Relaxed structures: P-3m1 SnS2(0001) on 6H SiC(0001)B

3 cells of SnS2(0001) on 4 of SiC(0001)B, with [01-10] along [11-20]; the film is strained by −3.1% and −3.1% in the plane and +3.5% along its normal. The learned potential PET-MAD placed the film on the substrate, for up to three pairs of terminations. DFT then relaxed up to 6 Å on each side of the interface, with the rest of the substrate held and the rest of the film rigid, and the same atoms of each slab alone.

The interface (36 C, 24 S, 36 Si and 12 Sn atoms), relaxed in r2SCAN+rVV10:
108
Lattice="6.1485 0 0 -3.0743 5.3248 0 0 0 60.48" pbc="T T F"
Si 0.003 1.832 7.664
Si -1.491 4.412 7.663
Si 1.49 4.412 7.665
C -0.001 0.001 7.887
C -1.518 2.674 7.918
C 1.524 2.672 7.915
C -0.001 5.307 7.916
Si 3.074 0.032 9.778
Si 1.565 2.648 9.778
Si 4.585 2.648 9.779
Si 0 0.001 9.89
C 0 1.78 10.425
C 3.074 1.776 10.444
C -1.533 4.436 10.425
C 1.532 4.436 10.424
Si 0 1.775 12.325
Si 3.074 1.775 12.325
Si -1.537 4.437 12.325
Si 1.537 4.437 12.325
C 1.537 0.887 12.951
C 4.611 0.887 12.951
C 0 3.55 12.951
C 3.074 3.55 12.951
Si 1.537 0.887 14.837
Si 4.611 0.887 14.837
Si 0 3.55 14.837
Si 3.074 3.55 14.837
C 0 0 15.461
C 3.074 0 15.461
C -1.537 2.662 15.461
C 1.537 2.662 15.461
Si 0 0 17.352
Si 3.074 0 17.352
Si -1.537 2.662 17.352
Si 1.537 2.662 17.352
C 1.537 0.887 17.983
C 4.611 0.887 17.983
C 0 3.55 17.983
C 3.074 3.55 17.983
Si 1.537 0.887 19.868
Si 4.611 0.887 19.868
Si 0 3.55 19.868
Si 3.074 3.55 19.868
C 0 1.775 20.494
C 3.074 1.775 20.494
C -1.537 4.437 20.494
C 1.537 4.437 20.494
Si 0 1.775 22.38
Si 3.074 1.775 22.38
Si -1.537 4.437 22.38
Si 1.537 4.437 22.38
C 0 0 23.004
C 3.074 0 23.004
C -1.537 2.662 23.004
C 1.537 2.662 23.004
Si 1.55 2.679 24.898
Si 4.596 2.661 24.881
Si 0.007 5.316 24.928
Si 3.062 5.3 24.894
C 0.005 1.767 25.411
C 3.067 1.775 25.541
C -1.548 4.428 25.534
C 1.541 4.433 25.628
Si 0.005 1.752 27.216
Si 3.087 1.766 27.445
Si -1.546 4.403 27.427
Si 1.514 4.467 27.637
C 1.501 0.876 27.975
C -0.053 3.459 28.034
C 4.664 0.998 28.057
C 3.084 3.517 28.139
Si -0.717 2.34 29.449
S 1.075 1.083 29.754
S 3.535 3.298 29.946
S 0.238 3.492 31.497
Sn 2.17 1.731 32.495
Sn 5.239 0.205 32.796
Sn -0.631 3.576 33.765
S 3.156 3.551 34.146
S 0.424 1.607 34.601
S 3.474 0.165 34.682
S 4.507 1.709 37.646
S 1.433 3.484 37.646
S -1.642 5.259 37.646
Sn 2.457 1.711 39.154
Sn -0.617 3.486 39.154
Sn 2.457 5.261 39.154
S 0.406 1.711 40.661
S 3.48 3.486 40.661
S 0.406 5.26 40.661
S 4.507 1.709 43.784
S 1.433 3.484 43.784
S -1.642 5.259 43.784
Sn 2.457 1.711 45.292
Sn -0.617 3.486 45.292
Sn 2.457 5.261 45.292
S 0.406 1.711 46.799
S 3.48 3.486 46.799
S 0.406 5.26 46.799
S 4.516 1.719 49.864
S 1.442 3.494 49.864
S -1.633 5.269 49.864
Sn 2.469 1.722 51.369
Sn -0.605 3.497 51.369
Sn 2.469 5.272 51.369
S 0.418 1.721 52.872
S 3.493 3.496 52.872
S 0.418 5.271 52.872

The strained slab of P-3m1 SnS2(0001) alone (24 S and 12 Sn atoms), relaxed in r2SCAN+rVV10:
36
Lattice="6.1485 0 0 -3.0743 5.3248 0 0 0 34.56" pbc="T T F"
S 4.499 1.677 6.627
S 1.427 3.453 6.624
S -1.649 5.227 6.626
Sn 2.452 1.679 8.129
Sn -0.624 3.454 8.131
Sn 2.452 5.229 8.131
S 0.402 1.678 9.635
S 3.473 3.453 9.634
S 0.401 5.23 9.635
S 4.495 1.679 12.71
S 1.421 3.454 12.71
S -1.653 5.229 12.71
Sn 2.445 1.681 14.218
Sn -0.629 3.456 14.218
Sn 2.445 5.231 14.218
S 0.394 1.68 15.725
S 3.468 3.455 15.725
S 0.394 5.23 15.725
S 4.495 1.679 18.848
S 1.421 3.454 18.848
S -1.653 5.229 18.848
Sn 2.445 1.681 20.356
Sn -0.629 3.456 20.356
Sn 2.445 5.231 20.356
S 0.394 1.68 21.863
S 3.468 3.455 21.863
S 0.394 5.23 21.863
S 4.504 1.689 24.928
S 1.43 3.464 24.928
S -1.644 5.239 24.928
Sn 2.458 1.692 26.433
Sn -0.617 3.467 26.433
Sn 2.458 5.242 26.433
S 0.407 1.691 27.936
S 3.481 3.466 27.936
S 0.407 5.241 27.936

The interface (36 C, 24 S, 36 Si and 12 Sn atoms), relaxed in r2SCAN+rVV10:
108
Lattice="6.1485 0 0 -3.0743 5.3248 0 0 0 60.48" pbc="T T F"
Si 1.538 0.93 7.647
Si 0.037 3.525 7.647
Si 3.036 3.524 7.646
C 0.026 1.786 7.933
C 3.053 1.784 7.929
C -1.538 4.434 7.894
C 1.537 4.404 7.932
Si -0.006 1.771 9.815
Si 3.081 1.769 9.813
Si 1.538 4.443 9.813
Si -1.538 4.436 9.905
C 3.078 0 10.447
C 6.144 0.002 10.448
C 4.61 2.658 10.447
C 1.538 2.662 10.466
Si 0 0 12.352
Si 3.074 0 12.352
Si -1.537 2.662 12.352
Si 1.537 2.662 12.352
C 0 1.775 12.983
C 3.074 1.775 12.983
C -1.537 4.437 12.983
C 1.537 4.437 12.983
Si 0 1.775 14.868
Si 3.074 1.775 14.868
Si -1.537 4.437 14.868
Si 1.537 4.437 14.868
C 1.537 0.887 15.494
C 4.611 0.887 15.494
C 0 3.55 15.494
C 3.074 3.55 15.494
Si 1.537 0.887 17.38
Si 4.611 0.887 17.38
Si 0 3.55 17.38
Si 3.074 3.55 17.38
C 0 0 18.004
C 3.074 0 18.004
C -1.537 2.662 18.004
C 1.537 2.662 18.004
Si 0 0 19.895
Si 3.074 0 19.895
Si -1.537 2.662 19.895
Si 1.537 2.662 19.895
C 1.537 0.887 20.526
C 4.611 0.887 20.526
C 0 3.55 20.526
C 3.074 3.55 20.526
Si 1.537 0.887 22.411
Si 4.611 0.887 22.411
Si 0 3.55 22.411
Si 3.074 3.55 22.411
C 0 1.775 23.037
C 3.074 1.775 23.037
C -1.537 4.437 23.037
C 1.537 4.437 23.037
Si 0.008 1.76 24.93
Si 3.058 1.772 24.901
Si -1.546 4.461 24.931
Si 1.547 4.453 24.947
C 4.601 2.662 25.432
C -0.001 0.002 25.649
C 3.077 0.012 25.561
C 1.538 2.673 25.554
Si 4.583 2.668 27.241
Si 1.513 2.683 27.451
Si -0.018 5.324 27.469
Si 0.036 0.008 27.661
C 3.081 1.813 28.017
C -0.054 1.868 28.063
C -1.47 4.337 28.086
C 1.502 4.445 28.162
Si -0.691 3.004 29.475
S 3.476 2.085 29.793
S 1.088 4.167 29.968
S -0.142 1.572 31.516
Sn 3.515 0.778 32.513
Sn -2.416 4.212 32.822
Sn 0.362 2.278 33.784
S 1.52 4.336 34.166
S 4.277 2.35 34.619
S 1.502 0.432 34.707
S 5.387 0.531 37.675
S 2.313 2.306 37.675
S -0.761 4.081 37.675
Sn 3.337 0.533 39.183
Sn 0.263 2.308 39.183
Sn 3.337 4.083 39.183
S 1.286 0.533 40.69
S 4.36 2.308 40.69
S 1.286 4.082 40.69
S 5.387 0.531 43.813
S 2.313 2.306 43.813
S -0.761 4.081 43.813
Sn 3.337 0.533 45.321
Sn 0.263 2.308 45.321
Sn 3.337 4.083 45.321
S 1.286 0.533 46.828
S 4.36 2.308 46.828
S 1.286 4.082 46.828
S 5.396 0.541 49.893
S 2.322 2.316 49.893
S -0.752 4.091 49.893
Sn 3.35 0.544 51.398
Sn 0.275 2.319 51.398
Sn 3.35 4.094 51.398
S 1.299 0.543 52.901
S 4.373 2.318 52.901
S 1.299 4.093 52.901

The interface (36 C, 24 S, 36 Si and 12 Sn atoms), relaxed in r2SCAN+rVV10:
108
Lattice="6.1485 0 0 -3.0743 5.3248 0 0 0 60.48" pbc="T T F"
C -1.537 4.437 7.721
Si 4.612 0.888 8.36
Si 1.535 0.819 8.609
Si -0.059 3.586 8.613
Si 3.133 3.585 8.611
C -0.014 1.767 9.07
C 3.088 1.767 9.066
C 1.537 4.454 9.069
C -1.537 4.438 9.427
Si -0.007 1.772 11.042
Si 3.079 1.77 11.04
Si 1.537 4.445 11.04
Si -1.538 4.436 11.209
C 1.536 2.662 11.644
C 3.091 0.009 11.692
C 6.13 0.011 11.693
C 4.609 2.641 11.694
Si 0 0 13.587
Si 3.074 0 13.587
Si -1.537 2.662 13.587
Si 1.537 2.662 13.587
C 0 1.775 14.217
C 3.074 1.775 14.217
C -1.537 4.437 14.217
C 1.537 4.437 14.217
Si 0 1.775 16.102
Si 3.074 1.775 16.102
Si -1.537 4.437 16.102
Si 1.537 4.437 16.102
C 1.537 0.887 16.729
C 4.611 0.887 16.729
C 0 3.55 16.729
C 3.074 3.55 16.729
Si 1.537 0.887 18.614
Si 4.611 0.887 18.614
Si 0 3.55 18.614
Si 3.074 3.55 18.614
C 0 0 19.239
C 3.074 0 19.239
C -1.537 2.662 19.239
C 1.537 2.662 19.239
Si 0 0 21.13
Si 3.074 0 21.13
Si -1.537 2.662 21.13
Si 1.537 2.662 21.13
C 1.537 0.887 21.76
C 4.611 0.887 21.76
C 0 3.55 21.76
C 3.074 3.55 21.76
Si 1.537 0.887 23.645
Si 4.611 0.887 23.645
Si 0 3.55 23.645
Si 3.074 3.55 23.645
C 0.003 1.773 24.258
C 3.074 1.777 24.27
C -1.539 4.438 24.271
C 1.539 4.437 24.262
Si -0.003 1.781 26.146
Si 3.091 1.782 26.172
Si -1.532 4.428 26.174
Si 1.534 4.445 26.15
C 6.139 0.013 26.779
C -1.512 2.654 26.772
C 1.527 2.674 26.772
C 0.012 5.324 26.761
Si 2.937 0.085 28.64
Si 1.596 2.659 28.668
Si 4.589 2.688 28.698
Si -3.035 5.289 28.682
C 3.092 1.793 29.199
C -1.535 4.426 29.209
C 0.001 1.784 29.356
S 0.083 1.876 31.234
S 3.05 3.632 31.55
S 0.175 5.315 31.559
Sn 1.135 0.046 32.913
Sn 4.158 1.852 32.946
Sn 1.183 3.726 33.247
S 2.126 1.772 34.505
S -0.981 3.586 34.498
S 5.309 0.219 34.563
S 3.208 0.108 37.598
S 0.134 1.883 37.598
S 3.208 3.658 37.598
Sn 1.158 0.11 39.106
Sn 4.232 1.884 39.106
Sn 1.158 3.659 39.106
S 5.255 0.109 40.613
S 2.181 1.884 40.613
S -0.894 3.659 40.613
S 3.208 0.108 43.736
S 0.134 1.883 43.736
S 3.208 3.658 43.736
Sn 1.158 0.11 45.243
Sn 4.232 1.884 45.243
Sn 1.158 3.659 45.243
S 5.255 0.109 46.75
S 2.181 1.884 46.75
S -0.894 3.659 46.75
S 3.217 0.118 49.816
S 0.143 1.893 49.816
S 3.217 3.667 49.816
Sn 1.17 0.12 51.32
Sn 4.244 1.895 51.32
Sn 1.17 3.67 51.32
S 5.268 0.12 52.824
S 2.193 1.894 52.824
S -0.881 3.669 52.824
